Relaxed structures: P63/mcm Ti5Si3(10-10) on Fm-3m Li3Sb(110)

3 cells of Ti5Si3(10-10) on 4 of Li3Sb(110), with [1-213] along [1-10]; the film is strained by +4.4% and +1.3% in the plane and −1.3% along its normal. The learned potential PET-MAD placed the film on the substrate, for up to three pairs of terminations. DFT then relaxed up to 6 Å on each side of the interface, with the rest of the substrate held and the rest of the film rigid, and the same atoms of each slab alone.

The interface (120 Li, 40 Sb, 36 Si and 60 Ti atoms), relaxed in r2SCAN+rVV10:
256
Lattice="9.2287 0 0 0 13.0514 0 0 0 48" pbc="T T F"
Sb 2.312 0.004 7.045
Sb 6.927 0.004 7.045
Li 0.006 1.407 6.984
Li 4.62 1.407 6.984
Li 0.007 5.12 6.991
Li 4.621 5.12 6.991
Sb 2.312 6.53 7.045
Sb 6.927 6.53 7.045
Li 0.006 7.933 6.984
Li 4.62 7.933 6.984
Li 0.007 11.645 6.991
Li 4.621 11.645 6.991
Li 2.314 3.261 7.314
Li 6.929 3.261 7.314
Li 2.314 9.786 7.314
Li 6.929 9.786 7.314
Sb 0.001 3.265 9.218
Sb 4.616 3.265 9.218
Sb 0.001 9.79 9.218
Sb 4.616 9.79 9.218
Li 4.611 0 9.326
Li 9.226 0 9.326
Li 2.308 1.572 9.345
Li 6.923 1.572 9.345
Li 2.308 4.956 9.344
Li 6.922 4.956 9.344
Li 4.611 6.526 9.326
Li 9.226 6.526 9.326
Li 2.308 8.098 9.345
Li 6.923 8.098 9.345
Li 2.308 11.481 9.344
Li 6.922 11.481 9.344
Sb 2.307 0 11.61
Sb 6.921 0 11.61
Li 0 1.631 11.61
Li 4.614 1.631 11.61
Li 2.307 3.263 11.61
Li 6.921 3.263 11.61
Li 0 4.894 11.61
Li 4.614 4.894 11.61
Sb 2.307 6.526 11.61
Sb 6.921 6.526 11.61
Li 0 8.157 11.61
Li 4.614 8.157 11.61
Li 2.307 9.789 11.61
Li 6.921 9.789 11.61
Li 0 11.42 11.61
Li 4.614 11.42 11.61
Li 0 0 13.917
Li 4.614 0 13.917
Li 2.307 1.631 13.917
Li 6.921 1.631 13.917
Sb 0 3.263 13.917
Sb 4.614 3.263 13.917
Li 2.307 4.894 13.917
Li 6.921 4.894 13.917
Li 0 6.526 13.917
Li 4.614 6.526 13.917
Li 2.307 8.157 13.917
Li 6.921 8.157 13.917
Sb 0 9.789 13.917
Sb 4.614 9.789 13.917
Li 2.307 11.42 13.917
Li 6.921 11.42 13.917
Sb 2.307 0 16.224
Sb 6.921 0 16.224
Li 0 1.631 16.224
Li 4.614 1.631 16.224
Li 2.307 3.263 16.224
Li 6.921 3.263 16.224
Li 0 4.894 16.224
Li 4.614 4.894 16.224
Sb 2.307 6.526 16.224
Sb 6.921 6.526 16.224
Li 0 8.157 16.224
Li 4.614 8.157 16.224
Li 2.307 9.789 16.224
Li 6.921 9.789 16.224
Li 0 11.42 16.224
Li 4.614 11.42 16.224
Li 0 0 18.532
Li 4.614 0 18.532
Li 2.307 1.631 18.532
Li 6.921 1.631 18.532
Sb 0 3.263 18.532
Sb 4.614 3.263 18.532
Li 2.307 4.894 18.532
Li 6.921 4.894 18.532
Li 0 6.526 18.532
Li 4.614 6.526 18.532
Li 2.307 8.157 18.532
Li 6.921 8.157 18.532
Sb 0 9.789 18.532
Sb 4.614 9.789 18.532
Li 2.307 11.42 18.532
Li 6.921 11.42 18.532
Sb 2.307 0 20.839
Sb 6.921 0 20.839
Li 0 1.631 20.839
Li 4.614 1.631 20.839
Li 2.307 3.263 20.839
Li 6.921 3.263 20.839
Li 0 4.894 20.839
Li 4.614 4.894 20.839
Sb 2.307 6.526 20.839
Sb 6.921 6.526 20.839
Li 0 8.157 20.839
Li 4.614 8.157 20.839
Li 2.307 9.789 20.839
Li 6.921 9.789 20.839
Li 0 11.42 20.839
Li 4.614 11.42 20.839
Li 0 0 23.146
Li 4.614 0 23.146
Li 2.307 1.631 23.146
Li 6.921 1.631 23.146
Sb 0 3.263 23.146
Sb 4.614 3.263 23.146
Li 2.307 4.894 23.146
Li 6.921 4.894 23.146
Li 0 6.526 23.146
Li 4.614 6.526 23.146
Li 2.307 8.157 23.146
Li 6.921 8.157 23.146
Sb 0 9.789 23.146
Sb 4.614 9.789 23.146
Li 2.307 11.42 23.146
Li 6.921 11.42 23.146
Sb 2.272 13.032 25.191
Li 4.601 1.49 25.344
Li 6.741 3.201 25.325
Sb 6.933 0.036 25.424
Li 4.673 8.194 25.383
Li 7.07 9.812 25.363
Li 9.191 11.535 25.365
Li 0.053 1.619 25.497
Li 2.454 3.442 25.544
Li 9.214 4.849 25.461
Sb 2.351 6.55 25.469
Li 9.222 8.059 25.481
Li 2.219 9.664 25.471
Li 4.581 11.504 25.52
Li 4.669 5.026 25.556
Sb 6.939 6.547 25.695
Li 2.514 1.362 27.358
Li 2.003 11.634 27.378
Sb 4.799 3.064 27.535
Sb 8.961 9.856 27.548
Li 0.731 6.189 27.718
Li 7.113 1.633 27.795
Li 3.901 7.221 27.756
Li 6.852 11.591 27.78
Sb 0.505 3.086 28.014
Li 7.325 4.689 28.115
Sb 4.219 10.27 28.056
Li 6.499 8.571 28.201
Li 4.687 0.137 28.356
Li 0.077 0.191 28.377
Li 2.887 4.657 28.389
Li 1.877 8.762 28.487
Ti 2.36 1.821 30.072
Ti 5.477 2.874 30.145
Ti 8.576 10.579 30.144
Ti 2.499 11.66 30.119
Ti 5.35 6.193 30.207
Ti 8.7 7.333 30.161
Ti 8.506 2.38 30.54
Ti 0.795 4.607 30.474
Ti 4.022 8.819 30.507
Ti 5.499 11.074 30.555
Ti 7.032 0.18 30.674
Ti 2.399 6.718 30.652
Si 0.456 0.015 30.848
Si 7.424 4.808 30.801
Si 6.617 8.677 30.849
Si 4.376 0.4 30.857
Si 3.395 4.263 30.904
Si 1.423 9.202 30.944
Si 6.599 2.151 32.333
Si 1.302 2.662 32.265
Si 0.425 6.453 32.338
Si 3.487 10.762 32.292
Si 7.414 11.265 32.335
Si 4.359 6.985 32.368
Ti 2.407 0.199 32.634
Ti 3.946 2.352 32.634
Ti 5.446 4.558 32.614
Ti 7.013 6.726 32.624
Ti 8.597 8.888 32.623
Ti 0.842 11.117 32.646
Ti 8.552 0.756 33.197
Ti 8.53 4.01 33.155
Ti 2.393 5.103 33.219
Ti 2.405 8.335 33.244
Ti 5.489 9.436 33.189
Ti 5.474 12.684 33.201
Si 3.848 0.803 34.781
Ti 1.678 2.345 34.767
Ti 6.196 2.417 34.789
Si 4.03 3.943 34.78
Si 6.924 5.146 34.772
Ti 4.776 6.69 34.8
Ti 0.031 6.754 34.789
Si 7.116 8.305 34.777
Si 0.773 9.514 34.786
Ti 7.841 11.043 34.792
Ti 3.125 11.117 34.777
Si 0.958 12.661 34.782
Ti 8.546 0.762 36.376
Ti 8.565 3.995 36.379
Ti 2.393 5.112 36.376
Ti 2.413 8.345 36.379
Ti 5.469 9.463 36.376
Ti 5.489 12.696 36.379
Ti 2.403 0.203 36.906
Ti 3.942 2.378 36.907
Ti 5.479 4.553 36.906
Ti 7.018 6.728 36.907
Ti 8.556 8.904 36.906
Ti 0.866 11.079 36.907
Si 6.572 2.149 37.271
Si 1.312 2.61 37.272
Si 0.419 6.499 37.271
Si 4.389 6.96 37.272
Si 3.495 10.85 37.271
Si 7.465 11.311 37.272
Si 4.377 0.437 38.653
Si 3.503 4.32 38.653
Si 7.453 4.788 38.653
Si 6.58 8.67 38.653
Si 1.3 9.138 38.653
Si 0.427 13.021 38.653
Ti 7.016 0.205 39.003
Ti 8.556 2.378 39.003
Ti 0.864 4.555 39.003
Ti 2.403 6.729 39.003
Ti 3.94 8.906 39.003
Ti 5.479 11.079 39.003
Ti 2.406 1.834 39.531
Ti 5.475 2.919 39.529
Ti 5.482 6.185 39.531
Ti 8.552 7.27 39.529
Ti 8.558 10.535 39.531
Ti 2.399 11.62 39.529
Ti 4.899 0.073 41.059
Ti 9.138 0.344 41.057
Si 7.05 1.815 41.112
Si 0.834 2.953 41.112
Ti 7.975 4.423 41.059
Ti 2.986 4.695 41.057
Si 0.897 6.165 41.112
Si 3.91 7.303 41.112
Ti 1.823 8.774 41.059
Ti 6.062 9.045 41.057
Si 3.973 10.516 41.112
Si 6.987 11.654 41.112

The strained slab of P63/mcm Ti5Si3(10-10) alone (36 Si and 60 Ti atoms), relaxed in r2SCAN+rVV10:
96
Lattice="9.2287 0 0 0 13.0514 0 0 0 24" pbc="T T F"
Ti 2.322 1.906 6.591
Ti 5.586 2.871 6.59
Ti 5.399 6.257 6.591
Ti 8.662 7.222 6.59
Ti 8.475 10.608 6.591
Ti 2.51 11.572 6.59
Si 4.406 0.439 6.901
Si 3.502 4.338 6.9
Si 7.482 4.79 6.902
Si 6.579 8.688 6.9
Si 1.33 9.14 6.901
Si 0.426 13.039 6.9
Ti 7.03 0.213 7.027
Ti 8.568 2.388 7.036
Ti 0.878 4.563 7.026
Ti 2.416 6.739 7.036
Ti 3.954 8.914 7.026
Ti 5.492 11.089 7.036
Si 6.628 2.127 8.745
Si 1.28 2.65 8.745
Si 0.475 6.477 8.745
Si 4.356 7 8.745
Si 3.551 10.828 8.745
Si 7.432 11.35 8.745
Ti 2.416 0.213 8.894
Ti 3.954 2.388 8.898
Ti 5.492 4.564 8.894
Ti 7.03 6.739 8.898
Ti 8.569 8.914 8.894
Ti 0.878 11.089 8.898
Ti 8.614 0.728 9.469
Ti 8.522 4.048 9.47
Ti 2.462 5.079 9.469
Ti 2.37 8.398 9.47
Ti 5.538 9.43 9.469
Ti 5.446 12.749 9.469
Si 3.857 0.817 11.099
Si 4.05 3.96 11.099
Si 6.933 5.168 11.099
Si 7.127 8.31 11.099
Si 0.781 9.518 11.099
Si 0.974 12.661 11.099
Ti 1.715 2.345 11.152
Ti 6.193 2.432 11.152
Ti 4.791 6.695 11.152
Ti 0.04 6.783 11.151
Ti 7.867 11.046 11.152
Ti 3.117 11.133 11.152
Ti 8.558 0.772 12.712
Ti 8.578 4.005 12.714
Ti 2.405 5.123 12.712
Ti 2.425 8.356 12.714
Ti 5.481 9.473 12.712
Ti 5.501 12.706 12.714
Ti 2.415 0.213 13.242
Ti 3.954 2.388 13.243
Ti 5.492 4.564 13.242
Ti 7.03 6.738 13.243
Ti 8.568 8.914 13.242
Ti 0.878 11.089 13.243
Si 6.584 2.159 13.607
Si 1.325 2.62 13.607
Si 0.431 6.51 13.607
Si 4.401 6.971 13.607
Si 3.507 10.86 13.607
Si 7.477 11.321 13.607
Si 4.389 0.448 14.989
Si 3.515 4.33 14.989
Si 7.465 4.798 14.989
Si 6.592 8.681 14.989
Si 1.313 9.149 14.989
Si 0.439 13.031 14.989
Ti 7.028 0.215 15.339
Ti 8.568 2.389 15.339
Ti 0.876 4.566 15.339
Ti 2.415 6.739 15.339
Ti 3.952 8.916 15.339
Ti 5.492 11.09 15.339
Ti 2.418 1.845 15.867
Ti 5.487 2.93 15.865
Ti 5.494 6.195 15.867
Ti 8.564 7.28 15.865
Ti 8.57 10.546 15.867
Ti 2.411 11.631 15.865
Ti 4.911 0.084 17.395
Ti 9.15 0.355 17.393
Si 7.062 1.825 17.448
Si 0.846 2.963 17.448
Ti 7.987 4.434 17.395
Ti 2.998 4.705 17.393
Si 0.909 6.176 17.448
Si 3.922 7.314 17.448
Ti 1.835 8.784 17.395
Ti 6.074 9.056 17.393
Si 3.986 10.526 17.448
Si 6.999 11.664 17.448

The interface (120 Li, 40 Sb, 36 Si and 60 Ti atoms), relaxed in r2SCAN+rVV10:
256
Lattice="9.2287 0 0 0 13.0514 0 0 0 48" pbc="T T F"
Sb 2.312 0.004 7.033
Sb 6.927 0.004 7.033
Li 0.006 1.407 6.972
Li 4.62 1.407 6.972
Li 0.007 5.12 6.979
Li 4.621 5.12 6.979
Sb 2.312 6.53 7.033
Sb 6.927 6.53 7.033
Li 0.006 7.933 6.972
Li 4.62 7.933 6.972
Li 0.007 11.645 6.979
Li 4.621 11.645 6.979
Li 2.314 3.261 7.302
Li 6.929 3.261 7.302
Li 2.314 9.786 7.302
Li 6.929 9.786 7.302
Sb 0.001 3.265 9.206
Sb 4.616 3.265 9.206
Sb 0.001 9.79 9.206
Sb 4.616 9.79 9.206
Li 4.611 0 9.314
Li 9.226 0 9.314
Li 2.308 1.572 9.333
Li 6.923 1.572 9.333
Li 2.308 4.956 9.331
Li 6.922 4.956 9.331
Li 4.611 6.526 9.314
Li 9.226 6.526 9.314
Li 2.308 8.098 9.333
Li 6.923 8.098 9.333
Li 2.308 11.481 9.331
Li 6.922 11.481 9.331
Sb 2.307 0 11.598
Sb 6.921 0 11.598
Li 0 1.631 11.598
Li 4.614 1.631 11.598
Li 2.307 3.263 11.598
Li 6.921 3.263 11.598
Li 0 4.894 11.598
Li 4.614 4.894 11.598
Sb 2.307 6.526 11.598
Sb 6.921 6.526 11.598
Li 0 8.157 11.598
Li 4.614 8.157 11.598
Li 2.307 9.789 11.598
Li 6.921 9.789 11.598
Li 0 11.42 11.598
Li 4.614 11.42 11.598
Li 0 0 13.905
Li 4.614 0 13.905
Li 2.307 1.631 13.905
Li 6.921 1.631 13.905
Sb 0 3.263 13.905
Sb 4.614 3.263 13.905
Li 2.307 4.894 13.905
Li 6.921 4.894 13.905
Li 0 6.526 13.905
Li 4.614 6.526 13.905
Li 2.307 8.157 13.905
Li 6.921 8.157 13.905
Sb 0 9.789 13.905
Sb 4.614 9.789 13.905
Li 2.307 11.42 13.905
Li 6.921 11.42 13.905
Sb 2.307 0 16.212
Sb 6.921 0 16.212
Li 0 1.631 16.212
Li 4.614 1.631 16.212
Li 2.307 3.263 16.212
Li 6.921 3.263 16.212
Li 0 4.894 16.212
Li 4.614 4.894 16.212
Sb 2.307 6.526 16.212
Sb 6.921 6.526 16.212
Li 0 8.157 16.212
Li 4.614 8.157 16.212
Li 2.307 9.789 16.212
Li 6.921 9.789 16.212
Li 0 11.42 16.212
Li 4.614 11.42 16.212
Li 0 0 18.52
Li 4.614 0 18.52
Li 2.307 1.631 18.52
Li 6.921 1.631 18.52
Sb 0 3.263 18.52
Sb 4.614 3.263 18.52
Li 2.307 4.894 18.52
Li 6.921 4.894 18.52
Li 0 6.526 18.52
Li 4.614 6.526 18.52
Li 2.307 8.157 18.52
Li 6.921 8.157 18.52
Sb 0 9.789 18.52
Sb 4.614 9.789 18.52
Li 2.307 11.42 18.52
Li 6.921 11.42 18.52
Sb 2.307 0 20.827
Sb 6.921 0 20.827
Li 0 1.631 20.827
Li 4.614 1.631 20.827
Li 2.307 3.263 20.827
Li 6.921 3.263 20.827
Li 0 4.894 20.827
Li 4.614 4.894 20.827
Sb 2.307 6.526 20.827
Sb 6.921 6.526 20.827
Li 0 8.157 20.827
Li 4.614 8.157 20.827
Li 2.307 9.789 20.827
Li 6.921 9.789 20.827
Li 0 11.42 20.827
Li 4.614 11.42 20.827
Li 0 0 23.134
Li 4.614 0 23.134
Li 2.307 1.631 23.134
Li 6.921 1.631 23.134
Sb 0 3.263 23.134
Sb 4.614 3.263 23.134
Li 2.307 4.894 23.134
Li 6.921 4.894 23.134
Li 0 6.526 23.134
Li 4.614 6.526 23.134
Li 2.307 8.157 23.134
Li 6.921 8.157 23.134
Sb 0 9.789 23.134
Sb 4.614 9.789 23.134
Li 2.307 11.42 23.134
Li 6.921 11.42 23.134
Li 9.18 1.584 25.32
Li 6.838 3.247 25.265
Sb 2.38 6.486 25.276
Li 4.627 1.484 25.386
Li 4.644 4.93 25.434
Li 9.196 5.043 25.432
Sb 6.835 6.566 25.379
Li 0.026 8.042 25.378
Li 4.563 8.164 25.434
Li 7.002 9.789 25.405
Li 4.485 11.404 25.407
Sb 2.237 0.125 25.454
Li 2.251 9.622 25.471
Li 0.068 11.426 25.451
Sb 6.985 12.966 25.458
Li 2.258 3.357 25.73
Sb 5.121 2.909 27.63
Li 8.229 7.02 27.634
Li 2.21 7.811 27.571
Li 2.039 11.505 27.586
Li 5.288 12.503 27.619
Li 6.855 4.944 27.741
Sb 0.11 9.463 27.825
Li 7.269 1.403 27.919
Sb 4.139 9.92 27.877
Li 3.145 1.156 28.012
Li 0.684 0.967 28.091
Sb 0.56 4.7 28.086
Li 3.282 5.152 28.061
Li 5.179 7.323 28.062
Li 8.154 11.873 28.066
Li 6.719 9.587 28.273
Si 9.149 2.773 29.797
Si 3.148 7.125 29.798
Si 7.019 7.554 29.832
Si 6.293 11.687 29.83
Si 0.999 12.159 29.795
Si 3.757 3.261 29.887
Ti 2.066 9.621 30.031
Ti 0.521 7.437 30.055
Ti 3.602 11.819 30.123
Ti 5.071 0.977 30.167
Ti 6.55 3.12 30.172
Ti 8.158 5.271 30.307
Ti 1.939 4.749 30.649
Ti 5.15 9.098 30.617
Ti 8.203 10.169 30.617
Ti 8.209 0.389 30.679
Ti 5.088 5.789 30.715
Ti 1.995 1.502 30.861
Si 0.608 9.004 32.194
Si 3.492 10.206 32.21
Ti 1.306 11.745 32.247
Si 3.681 0.298 32.274
Si 6.581 1.524 32.26
Ti 4.427 3.042 32.282
Ti 8.911 3.162 32.274
Si 6.684 4.635 32.301
Si 0.465 5.949 32.264
Ti 7.477 7.42 32.277
Ti 2.792 7.487 32.251
Ti 5.838 11.809 32.273
Ti 8.222 0.366 33.841
Ti 2.065 4.704 33.824
Ti 5.13 9.062 33.827
Ti 8.21 10.168 33.822
Ti 2.044 1.459 33.867
Ti 5.103 5.818 33.873
Ti 8.214 5.272 34.35
Ti 5.131 0.899 34.39
Ti 6.668 3.079 34.4
Ti 0.519 7.46 34.391
Ti 2.052 9.611 34.362
Ti 3.589 11.773 34.374
Si 0.07 2.857 34.752
Si 4.037 3.317 34.753
Si 3.147 7.207 34.752
Si 7.113 7.667 34.753
Si 6.223 11.558 34.752
Si 0.961 12.017 34.753
Si 3.147 0.685 36.117
Si 7.113 1.141 36.118
Si 6.223 5.035 36.117
Si 0.961 5.491 36.118
Si 0.071 9.386 36.117
Si 4.037 9.841 36.118
Ti 0.516 0.913 36.493
Ti 2.053 3.089 36.491
Ti 3.592 5.263 36.493
Ti 5.129 7.439 36.491
Ti 6.668 9.614 36.493
Ti 8.206 11.79 36.491
Ti 5.148 2.526 37.017
Ti 8.186 3.642 37.017
Ti 8.224 6.877 37.017
Ti 2.034 7.992 37.017
Ti 2.071 11.227 37.017
Ti 5.11 12.343 37.017
Ti 2.803 0.924 38.584
Ti 7.457 0.905 38.586
Si 0.582 2.504 38.601
Si 3.528 3.677 38.6
Ti 1.304 5.256 38.586
Ti 5.879 5.274 38.584
Si 3.659 6.855 38.601
Si 6.604 8.028 38.6
Ti 4.381 9.606 38.586
Ti 8.956 9.624 38.584
Si 6.735 11.205 38.601
Si 0.452 12.378 38.6
Ti 5.133 2.554 40.232
Ti 8.215 3.635 40.234
Ti 8.21 6.904 40.232
Ti 2.063 7.986 40.234
Ti 2.057 11.255 40.232
Ti 5.139 12.336 40.234
Ti 0.516 0.918 40.658
Ti 2.053 3.094 40.665
Ti 3.592 5.268 40.658
Ti 5.13 7.444 40.665
Ti 6.668 9.619 40.658
Ti 8.206 11.794 40.665
Si 3.122 0.716 41.094
Si 7.148 1.128 41.096
Si 6.198 5.066 41.094
Si 0.996 5.479 41.096
Si 0.045 9.417 41.094
Si 4.072 9.829 41.096

The strained slab of P63/mcm Ti5Si3(10-10) alone (36 Si and 60 Ti atoms), relaxed in r2SCAN+rVV10:
96
Lattice="9.2287 0 0 0 13.0514 0 0 0 25.6" pbc="T T F"
Si 0.06 2.862 7.139
Si 4.053 3.308 7.138
Si 3.137 7.213 7.139
Si 7.13 7.659 7.138
Si 6.213 11.563 7.139
Si 0.977 12.009 7.138
Ti 5.132 0.91 7.535
Ti 6.67 3.082 7.535
Ti 8.208 5.26 7.535
Ti 0.519 7.433 7.535
Ti 2.055 9.61 7.534
Ti 3.595 11.783 7.536
Ti 8.214 0.364 7.984
Ti 2.053 1.455 7.985
Ti 2.062 4.715 7.984
Ti 5.129 5.805 7.984
Ti 5.138 9.065 7.984
Ti 8.206 10.156 7.985
Si 3.654 0.325 9.61
Si 6.61 1.489 9.61
Ti 4.414 3.045 9.643
Ti 8.925 3.118 9.643
Si 6.73 4.674 9.61
Si 0.458 5.84 9.61
Ti 7.49 7.394 9.643
Ti 2.773 7.468 9.643
Si 0.578 9.025 9.61
Si 3.534 10.19 9.61
Ti 1.338 11.745 9.643
Ti 5.848 11.818 9.643
Ti 8.224 0.346 11.222
Ti 2.039 1.464 11.222
Ti 2.072 4.697 11.222
Ti 5.115 5.815 11.222
Ti 5.148 9.048 11.222
Ti 8.191 10.165 11.222
Ti 5.133 0.906 11.733
Ti 6.67 3.081 11.73
Ti 8.209 5.256 11.733
Ti 0.517 7.432 11.73
Ti 2.056 9.607 11.733
Ti 3.594 11.782 11.73
Si 0.072 2.85 12.117
Si 4.039 3.31 12.118
Si 3.148 7.201 12.117
Si 7.115 7.66 12.118
Si 6.224 11.551 12.117
Si 0.962 12.011 12.118
Si 3.149 0.678 13.482
Si 7.114 1.134 13.483
Si 6.225 5.028 13.482
Si 0.962 5.484 13.483
Si 0.072 9.379 13.482
Si 4.038 9.835 13.483
Ti 0.517 0.906 13.858
Ti 2.055 3.082 13.856
Ti 3.594 5.256 13.858
Ti 5.131 7.433 13.856
Ti 6.67 9.607 13.858
Ti 8.207 11.783 13.856
Ti 5.149 2.52 14.382
Ti 8.188 3.635 14.382
Ti 8.226 6.87 14.382
Ti 2.035 7.986 14.382
Ti 2.073 11.221 14.382
Ti 5.112 12.336 14.382
Ti 2.805 0.917 15.949
Ti 5.881 5.267 15.949
Ti 8.957 9.618 15.949
Ti 7.458 0.899 15.951
Si 0.584 2.498 15.966
Si 3.529 3.671 15.965
Ti 1.306 5.249 15.951
Si 3.66 6.848 15.966
Si 6.606 8.021 15.965
Ti 4.382 9.6 15.951
Si 6.737 11.199 15.966
Si 0.453 12.372 15.965
Ti 5.135 2.547 17.597
Ti 8.217 3.629 17.599
Ti 8.211 6.897 17.597
Ti 2.064 7.979 17.599
Ti 2.059 11.248 17.597
Ti 5.141 12.33 17.599
Ti 0.517 0.911 18.023
Ti 2.055 3.087 18.03
Ti 3.594 5.262 18.023
Ti 5.131 7.437 18.03
Ti 6.67 9.612 18.023
Ti 8.207 11.788 18.03
Si 3.123 0.709 18.459
Si 7.15 1.121 18.461
Si 6.199 5.06 18.459
Si 0.998 5.472 18.461
Si 0.047 9.41 18.459
Si 4.074 9.822 18.461
